Relaxed point defects in ReAl12 (Im-3)

Each is one defect in a periodic cell, named by the atoms that it adds and removes. Nearby atoms may have rearranged, and its site needn't be the most stable one. Unless it was free, the lattice is the bulk crystal's, which may come from another functional.

One interstitial H atom (Al12HRe), relaxed in r2SCAN with the lattice free:
14
Lattice="3.7991 3.7054 -3.769 3.7991 3.7054 3.769 3.7991 -3.7054 3.769" pbc="T T T"
Al 3.787 2.275 -1.466
Al 6.126 2.234 0.006
H 3.787 3.691 0.006
Al 6.126 5.147 0.006
Re 7.586 7.396 0.006
Al 2.287 -0.015 1.438
Al 5.287 -0.015 1.438
Al 3.787 2.275 1.477
Al 7.586 1.401 2.303
Al 6.087 3.691 2.342
Al 9.086 3.691 2.342
Al 5.248 -1.471 3.775
Al 5.248 1.442 3.775
Al 7.586 1.401 5.246
